Relaxed point defects in W2SeS3 (Cmce)

Each is one defect in a periodic cell, named by the atoms that it adds and removes. Nearby atoms may have rearranged, and its site needn't be the most stable one. Unless it was free, the lattice is the bulk crystal's, which may come from another functional.

One interstitial S atom (S37Se12W24, charge -2), loosely relaxed in r2SCAN+rVV10:
73
Lattice="-9.5969 -5.5424 0 9.5969 -5.5424 0 0 0 12.7099" pbc="T T T"
Se -6.372 -7.39 1.536
Se -0.029 -7.391 1.538
Se -3.2 -1.895 1.541
S 3.191 -7.418 1.732
S -7.998 -4.62 1.701
S 1.595 -4.62 1.703
S 4.804 -4.63 1.703
S 7.987 -4.629 1.704
S 0.004 -1.874 1.732
S -3.199 -7.423 1.794
S -4.801 -4.622 1.761
S -1.599 -4.623 1.765
W -0.01 -9.265 3.255
W -7.994 -6.458 3.251
W -4.798 -6.46 3.297
W -1.603 -6.46 3.3
W 1.593 -6.459 3.252
W 4.792 -6.473 3.252
W -6.414 -3.72 3.304
W -3.201 -3.724 3.308
W 0.012 -3.719 3.303
W 3.204 -3.722 3.255
W 6.394 -3.746 3.306
W -1.598 -0.93 3.252
S 0.011 -7.408 4.788
S 6.396 -7.382 4.791
S -8.016 -4.637 4.82
S 1.613 -4.636 4.82
S 4.785 -4.648 4.82
S 8.004 -4.648 4.82
S 3.184 -1.865 4.787
S -4.815 -4.628 4.858
S -1.586 -4.628 4.858
Se -3.201 -7.418 5.01
Se 3.189 -7.391 4.979
Se 0.006 -1.847 4.979
Se 0.011 -9.237 7.728
Se -3.195 -3.667 7.696
Se 3.195 -3.696 7.727
S -4.81 -6.458 7.847
S -1.581 -6.457 7.849
S 3.189 -9.22 7.918
S -8.009 -6.449 7.886
S 1.62 -6.449 7.886
S 4.794 -6.438 7.886
S 8.012 -6.437 7.886
S 0.016 -3.678 7.919
S 6.402 -3.704 7.916
W -6.408 -7.367 9.402
W -3.196 -7.361 9.398
W 0.019 -7.365 9.403
W 6.403 -7.34 9.4
W -4.794 -4.625 9.406
W -1.599 -4.625 9.409
W -1.591 -10.155 9.454
W 3.211 -7.363 9.451
W -7.989 -4.627 9.454
W 1.598 -4.627 9.455
W 4.799 -4.613 9.454
W -0.004 -1.821 9.451
S -4.797 -6.462 10.941
S -1.595 -6.464 10.945
S -3.198 -3.662 10.912
S 0.01 -9.21 10.974
S -7.991 -6.466 11.003
S 1.602 -6.466 11.005
S 4.811 -6.456 11.002
S 7.994 -6.455 11.003
S 3.197 -3.668 10.973
Se -3.195 -9.19 11.165
Se -6.368 -3.695 11.168
Se -0.024 -3.695 11.17
S -3.201 -5.543 12.708

One interstitial S atom (S37Se12W24, charge -1, atomic moments summing to 0.8 μB), relaxed in r2SCAN+rVV10:
73
Lattice="-9.5969 -5.5424 0 9.5969 -5.5424 0 0 0 12.7099" pbc="T T T"
S -3.195 -5.54 0
Se -0.144 -7.475 1.553
Se -3.329 -1.96 1.553
Se 3.095 -1.926 1.554
S -8.124 -4.692 1.722
S -1.776 -4.733 1.738
S 1.478 -4.701 1.707
S 4.681 -4.706 1.722
S 7.864 -4.702 1.727
S -0.123 -1.941 1.736
S -3.34 -7.524 1.821
S 3.065 -7.492 1.756
S -4.968 -4.693 1.792
W -0.132 -9.34 3.276
W -1.736 -6.555 3.299
W -4.929 -6.538 3.317
W 1.469 -6.53 3.268
W 4.669 -6.546 3.269
W -6.55 -3.791 3.326
W -3.344 -3.799 3.306
W -0.12 -3.799 3.28
W 3.078 -3.797 3.269
W 6.269 -3.829 3.325
W -1.722 -1.004 3.266
W 1.476 -0.993 3.263
S -0.115 -7.477 4.8
S 6.273 -7.46 4.799
S -8.143 -4.721 4.839
S -1.715 -4.707 4.834
S 1.474 -4.699 4.824
S 4.656 -4.723 4.837
S 7.885 -4.725 4.843
S 3.054 -1.941 4.802
S -4.939 -4.7 4.876
Se -3.324 -7.494 5.027
Se 3.066 -7.457 4.999
Se -0.118 -1.941 4.978
Se 0.134 -9.172 7.707
Se -3.072 -3.592 7.679
Se 3.319 -3.602 7.728
S -1.457 -6.386 7.83
S -3.072 -9.168 7.908
S 3.316 -9.151 7.906
S -7.871 -6.387 7.882
S -4.681 -6.378 7.872
S 1.747 -6.365 7.867
S 4.912 -6.36 7.863
S 8.142 -6.362 7.869
S 0.147 -3.602 7.904
W -1.468 -10.082 9.438
W -6.276 -7.286 9.427
W -3.053 -7.286 9.401
W 0.154 -7.296 9.379
W 3.332 -7.288 9.43
W 6.529 -7.257 9.381
W -7.865 -4.556 9.438
W 1.725 -4.55 9.443
W -4.66 -4.531 9.407
W -1.467 -4.547 9.389
W 4.922 -4.539 9.44
W 0.123 -1.747 9.438
S 0.135 -9.136 10.95
S -1.428 -6.393 10.914
S -3.056 -3.561 10.884
S -7.874 -6.385 10.999
S -4.622 -6.353 10.967
S 1.727 -6.394 10.984
S 4.934 -6.383 10.979
S 8.117 -6.379 10.984
S 3.324 -3.603 10.97
Se -3.067 -9.125 11.153
Se -6.252 -3.61 11.153
Se 0.106 -3.617 11.152

One interstitial Se atom (S36Se13W24, charge -2), relaxed in r2SCAN+rVV10:
73
Lattice="-9.5969 -5.5424 0 9.5969 -5.5424 0 0 0 12.7099" pbc="T T T"
Se -6.366 -7.385 1.592
Se -0.035 -7.386 1.594
Se -3.201 -1.899 1.599
S 1.598 -10.157 1.756
S 3.188 -7.417 1.786
S -4.802 -4.618 1.835
S -1.6 -4.62 1.838
S 1.596 -4.615 1.757
S 4.804 -4.629 1.758
S 7.985 -4.628 1.759
S 0.007 -1.873 1.786
S -3.2 -7.422 1.867
W -0.013 -9.263 3.31
W -7.992 -6.454 3.304
W 1.591 -6.455 3.305
W 4.79 -6.474 3.305
W 3.206 -3.719 3.31
W -1.597 -0.93 3.306
W -4.799 -6.457 3.364
W -1.603 -6.458 3.366
W 6.394 -3.75 3.365
W -6.42 -3.715 3.363
W -3.201 -3.722 3.377
W 0.016 -3.714 3.361
S 0.016 -7.408 4.846
S 6.395 -7.373 4.848
S 3.18 -1.865 4.845
S 4.784 -4.65 4.874
S 8.005 -4.65 4.874
S -8.019 -4.636 4.874
S -4.822 -4.624 4.922
S -1.58 -4.624 4.923
S 1.615 -4.635 4.874
Se 3.187 -7.388 5.03
Se 0.008 -1.844 5.029
Se -3.201 -7.423 5.07
Se -3.194 -3.662 7.636
Se 0.014 -9.24 7.677
Se 3.193 -3.699 7.676
S -8.011 -6.451 7.832
S -4.816 -6.462 7.783
S -1.574 -6.461 7.785
S 1.622 -6.449 7.832
S 4.793 -6.436 7.832
S 8.014 -6.435 7.832
S 3.185 -9.22 7.86
S 0.021 -3.678 7.861
S 6.403 -3.713 7.858
W -6.412 -7.371 9.344
W -3.195 -7.363 9.329
W 0.024 -7.37 9.344
W 6.404 -7.335 9.342
W -4.794 -4.628 9.339
W -1.598 -4.628 9.343
W -1.589 -10.154 9.401
W 3.214 -7.365 9.396
W -7.987 -4.631 9.401
W 1.596 -4.632 9.402
W 4.798 -4.613 9.4
W -0.005 -1.824 9.396
S -3.197 -3.664 10.84
S 0.013 -9.211 10.92
S -4.796 -6.466 10.867
S -1.594 -6.467 10.872
S 4.812 -6.457 10.947
S 7.994 -6.456 10.948
S 3.194 -3.67 10.92
S 1.606 -0.928 10.949
S 1.603 -6.47 10.951
Se -3.195 -9.186 11.107
Se -6.361 -3.7 11.111
Se -0.029 -3.7 11.114
Se -3.202 -5.544 12.708

One interstitial Se atom (S36Se13W24, charge -1, atomic moments summing to 0.8 μB), relaxed in r2SCAN+rVV10:
73
Lattice="-9.5969 -5.5424 0 9.5969 -5.5424 0 0 0 12.7099" pbc="T T T"
Se -0.116 -7.45 1.584
Se -3.295 -1.944 1.583
Se 3.136 -1.9 1.584
S 1.515 -4.676 1.736
S 1.507 -10.209 1.751
S 3.098 -7.471 1.783
S -4.937 -4.668 1.841
S -1.724 -4.7 1.801
S 4.717 -4.685 1.752
S 7.897 -4.68 1.757
S -0.085 -1.918 1.764
S -3.305 -7.51 1.874
W -0.098 -9.317 3.305
W -1.698 -6.535 3.345
W 1.503 -6.506 3.295
W 4.702 -6.525 3.297
W -0.076 -3.772 3.316
W 3.113 -3.774 3.297
W -1.686 -0.983 3.294
W 1.511 -0.969 3.291
W 3.076 -9.307 3.363
W -4.896 -6.516 3.359
W -3.31 -3.773 3.351
W 6.304 -3.814 3.364
S -0.075 -7.457 4.833
S 6.308 -7.431 4.831
S 3.084 -1.92 4.834
S -8.112 -4.699 4.87
S -4.911 -4.675 4.916
S -1.674 -4.681 4.874
S 1.514 -4.678 4.855
S 4.687 -4.705 4.868
S 7.923 -4.708 4.874
Se 3.099 -7.431 5.028
Se -0.082 -1.914 5.007
Se -3.29 -7.477 5.065
Se -3.106 -3.609 7.641
Se 0.101 -9.197 7.678
Se 3.282 -3.629 7.698
S -4.722 -6.405 7.832
S -1.485 -6.411 7.791
S 1.716 -6.386 7.837
S 4.875 -6.378 7.832
S 8.111 -6.38 7.838
S -3.107 -9.197 7.875
S 3.276 -9.171 7.873
S -7.91 -6.408 7.851
S 0.117 -3.623 7.872
W 0.125 -7.321 9.343
W 6.494 -7.271 9.342
W -1.5 -4.569 9.347
W -1.502 -10.103 9.409
W -6.32 -7.314 9.39
W -3.086 -7.313 9.356
W 3.299 -7.311 9.401
W -7.899 -4.579 9.411
W -4.698 -4.551 9.361
W 1.69 -4.574 9.415
W 4.887 -4.56 9.412
W 0.087 -1.769 9.409
S -3.092 -3.575 10.832
S 0.103 -9.157 10.923
S -4.673 -6.385 10.905
S -1.46 -6.418 10.865
S 4.901 -6.405 10.949
S 3.286 -3.625 10.942
S -7.911 -6.41 10.97
S 1.694 -6.419 10.955
S 8.081 -6.401 10.954
Se -3.102 -9.141 11.123
Se -6.28 -3.635 11.122
Se 0.065 -3.643 11.123
Se -3.198 -5.543 12.708

One interstitial W atom (S36Se12W25, charge +4), relaxed in r2SCAN+rVV10:
73
Lattice="-9.5969 -5.5424 0 9.5969 -5.5424 0 0 0 12.7099" pbc="T T T"
W 3.199 -5.703 0.234
Se -0.032 -7.35 1.418
Se 6.421 -7.352 1.418
Se -6.404 -7.312 1.483
S 1.568 -10.163 1.622
S -1.594 -10.115 1.599
S 3.191 -7.524 1.619
S -4.777 -4.622 1.622
S -1.614 -4.57 1.599
S 1.674 -4.47 1.623
S 4.708 -4.466 1.625
S -3.206 -7.327 1.653
S -0.002 -1.785 1.654
W -3.184 -9.199 3.149
W 1.616 -6.385 3.093
W 4.767 -6.384 3.088
W -0.013 -9.207 3.155
W -8.01 -6.411 3.202
W -4.799 -6.412 3.202
W -1.602 -6.399 3.154
W 7.987 -6.4 3.154
W -6.403 -3.732 3.166
W -3.198 -3.665 3.154
W -0.026 -3.655 3.153
W 3.19 -3.591 3.261
S 6.359 -7.322 4.649
S -1.611 -10.111 4.713
S 1.579 -10.102 4.74
S 0.024 -7.323 4.651
S -4.79 -4.562 4.741
S -1.6 -4.568 4.714
S 1.574 -4.588 4.724
S 4.811 -4.588 4.72
S -6.404 -7.295 4.772
Se 3.194 -7.337 4.836
Se -3.174 -7.365 4.898
Se -0.037 -1.82 4.9
Se -0.006 -9.269 7.896
Se -3.187 -3.726 7.896
Se 3.203 -3.723 7.904
S 1.573 -6.513 8.048
S 4.832 -6.513 8.046
S -6.394 -3.782 8.05
S -4.807 -6.521 8.068
S -1.595 -6.517 8.063
S -0.002 -3.734 8.078
S 6.407 -3.734 8.08
S -1.597 -0.973 8.064
S 1.617 -0.979 8.067
W 3.204 -7.451 9.542
W -3.199 -7.421 9.622
W -0.015 -7.419 9.628
W -7.995 -4.676 9.608
W -4.794 -4.677 9.61
W -1.59 -4.681 9.615
W 1.59 -4.671 9.597
W 4.815 -4.673 9.597
W 7.997 -4.681 9.617
W -3.177 -1.875 9.629
W 0.007 -1.879 9.622
W 3.203 -1.867 9.646
S -0.001 -9.289 11.136
S -3.19 -3.747 11.135
S -4.784 -6.498 11.175
S -1.609 -6.509 11.174
S 1.691 -6.519 11.155
S 4.716 -6.521 11.158
S 3.203 -3.816 11.166
S -1.582 -0.967 11.175
S 1.592 -0.955 11.174
Se -6.395 -3.74 11.307
Se 0.001 -3.738 11.335
Se 6.403 -3.739 11.336

One interstitial W atom (S36Se12W25, charge +3, atomic moments summing to 2.8 μB), relaxed in r2SCAN+rVV10:
73
Lattice="-9.5969 -5.5424 0 9.5969 -5.5424 0 0 0 12.7099" pbc="T T T"
W 3.198 -5.545 0.036
Se -6.407 -7.382 1.503
Se -0.012 -7.386 1.502
Se 6.392 -7.387 1.503
S 1.581 -10.165 1.657
S -1.592 -10.15 1.66
S -3.2 -7.37 1.689
S 3.189 -7.354 1.722
S -4.799 -4.624 1.658
S -1.626 -4.607 1.659
S 1.614 -4.621 1.688
S 4.767 -4.619 1.693
S -0.018 -1.828 1.689
W -3.185 -9.232 3.212
W -0.005 -9.246 3.216
W -8.009 -6.449 3.215
W -4.806 -6.45 3.217
W -1.608 -6.439 3.216
W 7.986 -6.44 3.217
W -6.408 -3.728 3.205
W -3.214 -3.703 3.216
W -0.033 -3.69 3.211
W 1.57 -6.454 3.256
W 4.809 -6.455 3.256
W 3.188 -3.681 3.256
S 1.599 -10.158 4.77
S -1.61 -10.147 4.772
S -6.408 -7.365 4.76
S -0.025 -7.391 4.759
S -4.817 -4.616 4.771
S -1.608 -4.605 4.771
S 1.566 -4.599 4.783
S 4.812 -4.599 4.781
S -3.193 -1.848 4.76
Se -3.203 -7.386 4.936
Se 3.19 -7.407 4.946
Se -0.014 -1.844 4.936
Se 0.002 -9.245 7.846
Se -3.187 -3.702 7.846
Se 3.206 -3.681 7.836
S -3.176 -9.24 8.022
S -7.981 -6.473 8.01
S -4.8 -6.472 8.012
S -1.592 -6.484 8.009
S 1.583 -6.49 8
S 4.83 -6.489 7.998
S -6.39 -3.723 8.021
S -0.008 -3.697 8.021
S -1.593 -0.941 8.011
W 3.208 -7.407 9.526
W 1.587 -4.633 9.525
W 4.826 -4.634 9.525
W -6.39 -7.36 9.576
W -3.197 -7.385 9.566
W -0.017 -7.399 9.57
W -7.992 -4.639 9.565
W -4.789 -4.639 9.566
W -1.59 -4.649 9.564
W 8.003 -4.649 9.566
W -3.169 -1.856 9.571
W 0.013 -1.843 9.566
S -0.001 -9.26 11.093
S -4.782 -6.465 11.124
S -1.609 -6.481 11.122
S 1.629 -6.469 11.089
S 4.782 -6.467 11.094
S -3.183 -3.718 11.092
S 3.207 -3.734 11.059
S -1.575 -0.939 11.123
S 1.598 -0.922 11.123
Se -6.391 -3.706 11.279
Se 0.004 -3.702 11.278
Se 6.408 -3.702 11.279

S in place of one W atom (S37Se12W23, charge -2), loosely relaxed in r2SCAN+rVV10:
72
Lattice="-9.5969 -5.5424 0 9.5969 -5.5424 0 0 0 12.7099" pbc="T T T"
Se -0.003 -7.092 1.177
Se -3.241 -1.882 1.46
Se 3.236 -1.884 1.464
S -4.74 -4.701 1.602
S 4.734 -4.701 1.602
S 7.944 -4.666 1.648
S -1.605 -4.587 1.627
S 1.597 -4.587 1.627
S -0.003 -1.826 1.65
S -3.123 -7.487 1.693
S 3.113 -7.49 1.696
S -7.949 -4.664 1.652
W -4.744 -6.51 3.177
W 4.738 -6.51 3.176
W -1.506 -6.414 3.177
W 1.496 -6.41 3.177
W -6.345 -3.859 3.173
W 6.341 -3.855 3.17
W -3.217 -3.738 3.178
W -0.004 -3.673 3.177
W 3.207 -3.742 3.178
W -1.627 -0.959 3.18
W 1.62 -0.959 3.182
S -0.002 -8.404 3.301
S -7.924 -4.695 4.72
S 4.749 -4.702 4.748
S 7.927 -4.69 4.708
S -1.604 -4.583 4.725
S 1.596 -4.582 4.728
S -3.245 -1.882 4.699
S 3.24 -1.888 4.695
S -4.749 -4.702 4.752
Se -3.13 -7.494 4.856
Se 3.121 -7.493 4.854
Se -0.004 -1.835 4.902
S -0.006 -7.085 4.982
Se 0.004 -9.238 7.805
Se -3.195 -3.691 7.81
Se 3.204 -3.692 7.809
S -7.989 -6.467 7.974
S -4.799 -6.47 7.971
S -1.594 -6.467 7.977
S 1.604 -6.467 7.978
S 4.81 -6.47 7.97
S -6.393 -3.702 8
S 0.005 -3.695 8.007
S 6.403 -3.702 8.001
S -1.598 -0.924 7.975
W -6.395 -7.374 9.531
W -3.198 -7.381 9.525
W 0.005 -7.376 9.53
W 3.209 -7.381 9.525
W 6.405 -7.374 9.531
W -7.991 -4.635 9.531
W -4.795 -4.635 9.53
W -1.595 -4.634 9.531
W 1.605 -4.634 9.531
W 4.805 -4.635 9.529
W 8.001 -4.635 9.532
W 0.005 -1.83 9.532
S 0.005 -9.24 11.056
S -4.789 -6.47 11.085
S -1.606 -6.47 11.078
S 1.617 -6.471 11.078
S 4.799 -6.47 11.084
S -3.196 -3.697 11.055
S 3.205 -3.697 11.055
S -1.59 -0.925 11.091
S 1.601 -0.924 11.09
Se -3.194 -9.238 11.257
Se -6.395 -3.695 11.257
Se 0.004 -3.693 11.256

S in place of one W atom (S37Se12W23, charge -1, atomic moments summing to 0.9 μB), loosely relaxed in r2SCAN+rVV10:
72
Lattice="-9.5969 -5.5424 0 9.5969 -5.5424 0 0 0 12.7099" pbc="T T T"
Se -0.004 -7.118 1.188
Se -3.251 -1.893 1.458
Se 3.247 -1.897 1.456
S -7.927 -4.674 1.642
S -4.742 -4.699 1.601
S 4.738 -4.698 1.604
S 7.927 -4.669 1.646
S -1.597 -4.59 1.623
S 1.587 -4.59 1.623
S -3.129 -7.48 1.689
S 3.119 -7.481 1.689
S -0.004 -1.797 1.672
W -7.924 -6.484 3.181
W -4.746 -6.508 3.176
W 4.738 -6.508 3.176
W 7.922 -6.481 3.182
W -1.51 -6.415 3.179
W 1.501 -6.414 3.179
W -6.336 -3.832 3.174
W -3.212 -3.751 3.178
W 3.199 -3.753 3.177
W 6.33 -3.831 3.175
W -0.005 -3.671 3.177
S -0.007 -8.407 3.278
S -7.895 -4.702 4.733
S 4.745 -4.7 4.747
S 7.893 -4.696 4.731
S -1.595 -4.584 4.732
S 1.586 -4.584 4.733
S -3.257 -1.894 4.699
S 3.253 -1.9 4.7
S -4.75 -4.699 4.751
Se -3.137 -7.483 4.862
Se 3.127 -7.485 4.86
Se -0.003 -1.803 4.882
S -0.005 -7.105 4.975
Se 0.005 -9.24 7.807
Se -3.194 -3.693 7.812
Se 3.203 -3.693 7.811
S -7.988 -6.468 7.975
S -4.799 -6.472 7.972
S -1.593 -6.469 7.978
S 1.604 -6.469 7.979
S 4.81 -6.472 7.971
S -6.392 -3.702 8.002
S 0.005 -3.695 8.005
S 6.402 -3.702 8.002
S -1.598 -0.926 7.976
W -6.395 -7.375 9.531
W -3.198 -7.382 9.526
W 0.005 -7.378 9.529
W 3.209 -7.382 9.526
W 6.405 -7.375 9.531
W -7.99 -4.636 9.53
W -4.794 -4.637 9.529
W -1.594 -4.633 9.53
W 1.604 -4.633 9.53
W 4.804 -4.637 9.528
W 8.001 -4.636 9.531
W 0.006 -1.831 9.531
S 0.005 -9.242 11.054
S -4.789 -6.471 11.084
S -1.605 -6.471 11.076
S 1.615 -6.472 11.077
S 4.8 -6.471 11.084
S -3.195 -3.698 11.054
S 3.205 -3.698 11.054
S -1.59 -0.925 11.09
S 1.601 -0.925 11.089
Se -6.393 -3.697 11.253
Se 0.005 -3.691 11.252
Se 6.403 -3.697 11.253

Se in place of one W atom (S36Se13W23, charge -2), loosely relaxed in r2SCAN+rVV10:
72
Lattice="-9.5969 -5.5424 0 9.5969 -5.5424 0 0 0 12.7099" pbc="T T T"
Se -0.015 -7.097 1.204
Se -3.254 -1.889 1.453
Se 3.229 -1.894 1.457
S -7.949 -4.69 1.637
S -4.762 -4.699 1.605
S 4.738 -4.699 1.607
S 7.929 -4.687 1.645
S -1.623 -4.589 1.624
S 1.592 -4.589 1.622
S -3.15 -7.479 1.687
S 3.118 -7.481 1.688
S -0.015 -1.84 1.656
Se -0.016 -8.61 3.2
W -4.765 -6.512 3.179
W 4.739 -6.512 3.178
W -1.549 -6.412 3.178
W 1.518 -6.406 3.178
W -6.353 -3.838 3.176
W 6.327 -3.834 3.178
W -3.232 -3.739 3.179
W -0.015 -3.687 3.178
W 3.198 -3.745 3.178
W -1.652 -0.981 3.18
W 1.622 -0.981 3.178
S -7.935 -4.707 4.719
S 4.746 -4.701 4.748
S 7.909 -4.706 4.719
S -1.619 -4.589 4.729
S 1.589 -4.589 4.732
S -3.258 -1.891 4.71
S 3.23 -1.896 4.703
S -4.771 -4.699 4.751
Se -3.152 -7.483 4.866
Se 3.119 -7.485 4.861
Se -0.014 -1.848 4.895
S -0.014 -7.066 4.975
Se 0.003 -9.217 7.805
Se -3.197 -3.672 7.811
Se 3.203 -3.672 7.811
S -3.195 -9.223 8.003
S 3.202 -9.223 8.003
S -7.992 -6.447 7.975
S -4.802 -6.45 7.973
S -1.596 -6.448 7.978
S 1.602 -6.448 7.978
S 4.808 -6.45 7.972
S 7.998 -6.447 7.977
S 0.003 -3.676 8.007
W -1.597 -10.157 9.532
W 1.603 -10.157 9.531
W -6.397 -7.354 9.532
W -3.2 -7.36 9.527
W 0.003 -7.355 9.53
W 3.207 -7.36 9.527
W 6.403 -7.354 9.532
W -4.797 -4.615 9.531
W -1.597 -4.614 9.531
W 1.603 -4.614 9.531
W 4.803 -4.616 9.53
W 0.004 -1.811 9.533
S 0.003 -9.22 11.056
S -4.792 -6.45 11.086
S -7.998 -6.447 11.091
S -1.607 -6.45 11.08
S 1.613 -6.45 11.081
S 4.798 -6.449 11.085
S 8.005 -6.448 11.091
S -3.197 -3.677 11.056
S 3.203 -3.677 11.055
Se -3.195 -9.218 11.257
Se 3.2 -9.217 11.256
Se 0.003 -3.675 11.257

W in place of one S atom (S35Se12W25, charge +2), relaxed in r2SCAN+rVV10:
72
Lattice="-9.5969 -5.5424 0 9.5969 -5.5424 0 0 0 12.7099" pbc="T T T"
Se -0.001 -7.379 1.421
Se -3.129 -1.896 1.391
W -0.003 -1.906 1.412
Se 3.127 -1.901 1.392
S -1.556 -10.159 1.599
S 1.554 -10.157 1.597
S -3.214 -7.402 1.613
S 3.212 -7.402 1.613
S -4.82 -4.643 1.574
S -1.615 -4.629 1.59
S 1.615 -4.628 1.592
S 4.82 -4.646 1.573
W -4.834 -6.476 3.125
W -1.61 -6.462 3.142
W 1.608 -6.462 3.142
W 4.831 -6.477 3.126
W -6.404 -3.725 3.135
W -3.229 -3.747 3.139
W 3.23 -3.749 3.139
W 6.402 -3.725 3.136
W 1.534 -0.927 3.149
W -0.001 -9.215 3.163
W -0.001 -3.691 3.156
W -1.539 -0.926 3.154
S -1.587 -10.14 4.711
S 1.585 -10.142 4.708
S -0.001 -7.359 4.679
S -4.834 -4.655 4.688
S 4.833 -4.654 4.689
S -1.639 -4.629 4.699
S 1.638 -4.629 4.7
S -3.191 -1.892 4.657
S 3.187 -1.891 4.655
Se -3.225 -7.403 4.853
Se 3.221 -7.405 4.854
Se -0.001 -1.865 4.943
Se 0.002 -9.208 7.817
Se -3.196 -3.676 7.822
Se 3.2 -3.676 7.822
S -3.195 -9.219 8.011
S 3.2 -9.219 8.011
S -4.803 -6.451 7.984
S 4.808 -6.451 7.982
S -7.988 -6.446 7.985
S -1.595 -6.441 7.986
S 1.599 -6.44 7.986
S 7.993 -6.446 7.985
S 0.002 -3.682 8.024
W -1.594 -10.151 9.538
W 1.599 -10.151 9.538
W -6.395 -7.359 9.544
W -3.197 -7.355 9.536
W 3.203 -7.355 9.536
W 6.401 -7.359 9.543
W 0.002 -7.349 9.539
W -4.8 -4.616 9.538
W 4.805 -4.617 9.537
W 0.003 -1.81 9.528
W -1.6 -4.61 9.55
W 1.606 -4.61 9.55
S 0.002 -9.212 11.06
S -1.604 -6.45 11.093
S 1.609 -6.451 11.093
S 4.797 -6.45 11.092
S -8.01 -6.446 11.095
S -4.792 -6.45 11.093
S 8.015 -6.446 11.096
S -3.205 -3.68 11.063
S 3.211 -3.681 11.064
Se -3.195 -9.215 11.254
Se 3.199 -9.214 11.254
Se 0.002 -3.643 11.28

W in place of one S atom (S35Se12W25, charge -2), loosely relaxed in r2SCAN+rVV10:
72
Lattice="-9.5969 -5.5424 0 9.5969 -5.5424 0 0 0 12.7099" pbc="T T T"
W 0.706 -1.409 0.948
Se 3.111 -1.977 1.349
Se 0.031 -7.415 1.395
Se -3.094 -1.872 1.364
S -1.545 -10.181 1.529
S -8.131 -4.742 1.527
S -4.79 -4.665 1.525
S 4.83 -4.659 1.548
S -1.534 -4.611 1.523
S 1.632 -4.639 1.541
S 3.234 -7.454 1.596
S -3.201 -7.393 1.595
W 0.078 -3.66 3.049
W -1.437 -0.923 3.035
W -0.008 -9.265 3.129
W -4.814 -6.459 3.124
W -1.557 -6.458 3.097
W 1.635 -6.487 3.11
W 4.858 -6.487 3.092
W -6.372 -3.789 3.113
W 3.23 -3.785 3.124
W -3.154 -3.743 3.065
W 6.42 -3.739 3.102
W -7.934 -6.467 3.238
S 0.027 -7.386 4.64
S 8.011 -4.669 4.643
S -1.539 -4.604 4.608
S 1.606 -4.644 4.647
S -3.099 -1.877 4.564
S 1.617 -10.13 4.724
S 4.861 -4.676 4.668
S -4.749 -4.629 4.655
S 3.276 -1.931 4.699
Se -3.167 -7.402 4.808
Se 3.258 -7.436 4.81
Se 0.047 -1.873 4.843
Se -0.04 -9.207 7.855
Se -3.251 -3.687 7.875
Se 3.138 -3.662 7.873
S -4.866 -6.455 8.032
S -1.652 -6.443 8.02
S 1.546 -6.429 8.041
S 4.749 -6.446 8.027
S 7.942 -6.445 8.029
S 3.132 -9.211 8.053
S -0.038 -3.669 8.053
S 6.348 -3.673 8.053
S 1.547 -0.908 8.066
W 1.544 -10.143 9.599
W -3.251 -7.35 9.579
W 3.149 -7.354 9.587
W -0.063 -7.349 9.581
W 6.344 -7.343 9.583
W -4.883 -4.621 9.581
W -1.611 -4.623 9.576
W 1.54 -4.587 9.613
W 4.743 -4.612 9.581
W 7.965 -4.606 9.579
W -0.068 -1.826 9.592
W 3.149 -1.821 9.613
S -0.051 -9.208 11.113
S -4.838 -6.448 11.147
S -1.656 -6.443 11.143
S 1.552 -6.448 11.142
S 4.744 -6.446 11.138
S 7.951 -6.433 11.144
S -3.246 -3.688 11.082
S 3.156 -3.681 11.128
S 1.486 -0.936 11.217
Se -3.24 -9.21 11.295
Se 3.143 -9.209 11.321
Se -0.018 -3.618 11.403

W in place of one S atom (S35Se12W25, charge -4), relaxed in r2SCAN+rVV10:
72
Lattice="-9.5969 -5.5424 0 9.5969 -5.5424 0 0 0 12.7099" pbc="T T T"
W 1.51 -10.195 0.277
Se -6.376 -7.399 1.322
Se 0.029 -7.389 1.324
Se -3.237 -1.888 1.361
S 3.185 -7.358 1.525
S -4.773 -4.667 1.485
S 7.989 -4.668 1.476
S -1.604 -4.638 1.535
S 1.6 -4.603 1.527
S 4.785 -4.628 1.535
S -0.036 -1.866 1.511
S -3.173 -7.422 1.551
W 0.032 -9.297 2.927
W -8.009 -6.416 2.918
W -6.45 -3.755 2.911
W -1.619 -0.938 3.049
W -4.789 -6.481 3.05
W -1.601 -6.47 3.089
W 1.592 -6.45 3.062
W 4.791 -6.466 3.088
W -3.209 -3.736 3.084
W -0.006 -3.722 3.088
W 3.194 -3.721 3.094
W 6.399 -3.735 3.082
S 0.01 -7.46 4.546
S -6.442 -7.358 4.539
S -8.002 -4.633 4.459
S -1.555 -10.176 4.574
S -4.87 -4.627 4.567
S -1.601 -4.634 4.642
S 1.588 -4.633 4.645
S 4.799 -4.631 4.643
S -3.201 -1.864 4.605
Se 3.177 -7.466 4.742
Se 0.03 -1.822 4.741
Se -3.209 -7.411 4.799
Se -3.236 -3.695 7.893
Se 3.184 -3.637 7.906
Se 0.072 -9.267 8.022
S -3.162 -9.243 8.109
S -4.804 -6.474 8.067
S -1.569 -6.489 8.077
S 4.774 -6.471 8.05
S 7.984 -6.461 8.073
S 1.578 -6.442 8.069
S -0.003 -3.648 8.099
S 3.12 -9.27 8.212
S -8.001 -6.375 8.195
W -3.196 -7.368 9.625
W 6.372 -7.369 9.616
W 3.153 -7.342 9.621
W -4.82 -4.679 9.627
W -1.606 -4.625 9.594
W 1.59 -4.606 9.622
W 4.793 -4.627 9.592
W -0.036 -1.786 9.646
W 0.056 -7.355 9.66
W -6.367 -7.308 9.655
W 8.018 -4.673 9.652
W -7.995 -4.631 9.868
S -3.212 -3.702 11.122
S 3.207 -3.681 11.127
S -4.77 -6.456 11.22
S 7.964 -6.481 11.208
S -1.604 -6.444 11.166
S 1.62 -6.423 11.21
S 4.776 -6.448 11.159
Se -0.021 -3.683 11.326
Se 6.386 -3.694 11.324
S -0.026 -9.217 11.412
S 1.588 -0.945 11.499
Se 3.266 -9.174 11.651
